Relaxed structures from a DFT study of NbC (Fm-3m)

They can include metastable forms and reference structures, such as a clean host or a free molecule. Learned potentials proposed many of the starting structures, and made any amorphous part.

A crystal (1 C and 1 Nb atoms), relaxed in rev-vdW-DF2:
2
Lattice="0 2.2377 2.2377 2.2377 0 2.2377 2.2377 2.2377 0" pbc="T T T"
Nb 0 0 0
C 2.238 2.238 2.238
